Relaxed structures from a DFT study of these cases:
- W in place of one Rh atom 0.2 Å below the Al/Rh-terminated RhAl(110) surface
- W in place of one Rh atom 2.3 Å below the Al/Rh-terminated RhAl(110) surface
- W in place of one Rh atom 4.3 Å below the Al/Rh-terminated RhAl(110) surface

They can include metastable forms, forms that only their symmetry keeps from distorting, and reference structures, such as a clean host or a free molecule. Many lattices were held, and may come from another functional. Learned potentials proposed many of the starting structures, and made any amorphous part.

A slab (36 Al, 35 Rh and 1 W atoms), relaxed in rev-vdW-DF2 with the first 24 atoms held:
72
Lattice="8.9631 0 0 -2.9877 8.4505 0 0 0 24.1" pbc="T T F"
Rh 4.482 0 5.5
Al 1.992 0.704 5.5
Rh -0.498 1.408 5.5
Al 5.975 2.113 5.5
Rh 3.486 2.817 5.5
Al 0.996 3.521 5.5
Rh -1.494 4.225 5.5
Al 4.979 4.929 5.5
Rh 2.49 5.634 5.5
Al 0 6.338 5.5
Rh -2.49 7.042 5.5
Al 3.984 7.746 5.5
Al 0 0 7.613
Rh 6.473 0.704 7.613
Al 3.984 1.408 7.613
Rh 1.494 2.113 7.613
Al -0.996 2.817 7.613
Rh 5.477 3.521 7.613
Al 2.988 4.225 7.613
Rh 0.498 4.929 7.613
Al -1.992 5.634 7.613
Rh 4.482 6.338 7.613
Al 1.992 7.042 7.613
Rh -0.498 7.746 7.613
Rh 4.483 0 9.722
Al 1.992 0.704 9.71
Rh 8.464 1.408 9.721
Al 5.975 2.113 9.713
Rh 3.489 2.817 9.721
Al 0.998 3.517 9.707
Rh 7.466 4.224 9.717
Al 4.979 4.929 9.714
Rh 2.493 5.635 9.718
Al -0.001 6.341 9.707
Rh 6.47 7.041 9.721
Al 3.984 7.746 9.713
Al 0.003 0 11.847
Rh 6.474 0.704 11.82
Al 3.981 1.408 11.847
Rh 1.496 2.112 11.814
Al -0.997 2.82 11.846
Rh 5.477 3.521 11.824
Al 2.989 4.228 11.847
Rh 0.498 4.929 11.787
Al 6.97 5.63 11.846
Rh 4.481 6.337 11.824
Al 1.994 7.039 11.846
Rh -0.5 7.747 11.813
Rh -0.487 1.409 13.901
Rh 3.482 2.811 13.906
Al 0.992 3.533 13.935
Rh -1.474 4.233 13.904
Rh 2.469 5.625 13.906
Al 0.002 6.326 13.929
Rh -2.488 7.047 13.905
Rh 1.485 8.449 13.9
Al 1.992 0.703 13.996
Al 5.978 2.113 13.961
Al 4.979 4.929 13.976
Al 3.98 7.744 13.963
Rh 6.475 0.706 15.95
Rh 1.467 2.207 15.959
Rh 5.46 3.49 15.96
Rh 4.498 6.365 15.961
Rh -0.469 7.648 15.96
Al 0.043 0.025 16.153
Al 3.941 1.379 16.154
Al 7.911 2.78 16.204
Al 3.071 4.245 16.205
W 0.5 4.935 16.16
Al 6.888 5.608 16.203
Al 2.054 7.087 16.206

A slab (36 Al, 35 Rh and 1 W atoms), relaxed in rev-vdW-DF2 with the first 24 atoms held:
72
Lattice="8.9631 0 0 -2.9877 8.4505 0 0 0 24.1" pbc="T T F"
Rh 4.482 0 5.5
Al 1.992 0.704 5.5
Rh -0.498 1.408 5.5
Al 5.975 2.113 5.5
Rh 3.486 2.817 5.5
Al 0.996 3.521 5.5
Rh -1.494 4.225 5.5
Al 4.979 4.929 5.5
Rh 2.49 5.634 5.5
Al 0 6.338 5.5
Rh -2.49 7.042 5.5
Al 3.984 7.746 5.5
Al 0 0 7.613
Rh 6.473 0.704 7.613
Al 3.984 1.408 7.613
Rh 1.494 2.113 7.613
Al -0.996 2.817 7.613
Rh 5.477 3.521 7.613
Al 2.988 4.225 7.613
Rh 0.498 4.929 7.613
Al -1.992 5.634 7.613
Rh 4.482 6.338 7.613
Al 1.992 7.042 7.613
Rh -0.498 7.746 7.613
Al 1.996 0.705 9.699
Rh -0.498 1.408 9.715
Al 5.972 2.111 9.7
Rh 3.486 2.822 9.725
Al 0.999 3.526 9.714
Rh -1.49 4.227 9.719
Al 4.976 4.932 9.716
Rh 2.49 5.634 9.723
Al 0.004 6.336 9.715
Rh 6.469 7.04 9.72
Al 3.98 7.741 9.715
Rh 1.494 8.445 9.725
Rh 6.467 0.712 11.803
Al 3.984 1.408 11.846
Rh 1.501 2.104 11.802
Al -0.991 2.818 11.827
Rh 5.489 3.512 11.805
Rh 0.512 4.935 11.833
Al -1.992 5.634 11.834
Rh 4.468 6.332 11.835
Rh -0.508 7.756 11.804
Al 5.971 8.448 11.827
Al 2.985 4.242 11.884
Al 1.994 7.025 11.884
Rh 4.47 0.003 13.912
Rh -0.497 1.408 13.886
Rh 3.501 2.815 13.912
Al 0.988 3.441 13.928
Rh -1.473 4.218 13.903
Al 5.055 4.879 13.934
Al -0.076 6.391 13.929
Rh 6.455 7.05 13.902
Al 3.992 7.822 13.933
Al 2 0.71 13.967
Al 5.97 2.107 13.967
W 2.485 5.632 14.225
Rh 0.573 4.959 15.912
Rh 4.418 6.312 15.917
Rh 6.48 0.71 15.976
Rh 1.493 2.11 15.975
Rh 5.511 3.516 15.979
Rh -0.524 7.751 15.978
Al 8.955 0.015 16.149
Al -0.982 2.803 16.149
Al -1.99 5.635 16.111
Al 3.986 1.409 16.186
Al 3.059 4.072 16.398
Al 1.933 7.2 16.398

A slab (36 Al, 35 Rh and 1 W atoms), relaxed in rev-vdW-DF2 with the first 24 atoms held:
72
Lattice="8.9631 0 0 -2.9877 8.4505 0 0 0 24.1" pbc="T T F"
Rh 4.482 0 5.5
Al 1.992 0.704 5.5
Rh -0.498 1.408 5.5
Al 5.975 2.113 5.5
Rh 3.486 2.817 5.5
Al 0.996 3.521 5.5
Rh -1.494 4.225 5.5
Al 4.979 4.929 5.5
Rh 2.49 5.634 5.5
Al 0 6.338 5.5
Rh -2.49 7.042 5.5
Al 3.984 7.746 5.5
Al 0 0 7.613
Rh 6.473 0.704 7.613
Al 3.984 1.408 7.613
Rh 1.494 2.113 7.613
Al -0.996 2.817 7.613
Rh 5.477 3.521 7.613
Al 2.988 4.225 7.613
Rh 0.498 4.929 7.613
Al -1.992 5.634 7.613
Rh 4.482 6.338 7.613
Al 1.992 7.042 7.613
Rh -0.498 7.746 7.613
Rh 4.487 0.01 9.717
Al 1.992 0.704 9.732
Rh 8.46 1.398 9.717
Al 5.975 2.115 9.721
Rh 3.493 2.811 9.717
Al 0.997 3.52 9.711
Rh 7.44 4.214 9.698
Al 4.979 4.929 9.719
Rh 2.519 5.645 9.698
Al -0.001 6.339 9.711
Rh 6.466 7.048 9.717
Al 3.984 7.744 9.721
Rh 6.473 0.704 11.837
Rh 1.498 2.095 11.831
Al 7.952 2.801 11.848
Rh 5.464 3.514 11.841
Rh 4.494 6.344 11.841
Al 2.006 7.058 11.848
Rh -0.502 7.764 11.831
Al 0.013 0.004 11.854
Al 3.971 1.404 11.854
Al 3.009 4.223 11.851
W 0.498 4.93 11.864
Al 6.95 5.636 11.851
Rh 4.485 0.005 13.928
Rh 8.462 1.404 13.927
Rh 3.489 2.812 13.931
Rh 7.431 4.21 13.945
Rh 2.528 5.649 13.945
Rh 6.47 7.047 13.931
Al 1.992 0.705 13.973
Al 5.968 2.111 13.997
Al 0.996 3.522 14.024
Al 4.98 4.93 14.003
Al 0 6.338 14.024
Al 3.991 7.748 13.997
Rh 6.474 0.704 15.994
Rh 1.497 2.106 15.997
Rh 5.462 3.515 16.012
Rh 0.498 4.93 16.026
Rh 4.498 6.345 16.011
Rh -0.501 7.754 15.997
Al 0.001 0.01 16.165
Al 3.983 1.399 16.165
Al 7.96 2.826 16.163
Al 2.979 4.242 16.158
Al -1.983 5.617 16.158
Al 2 7.033 16.164
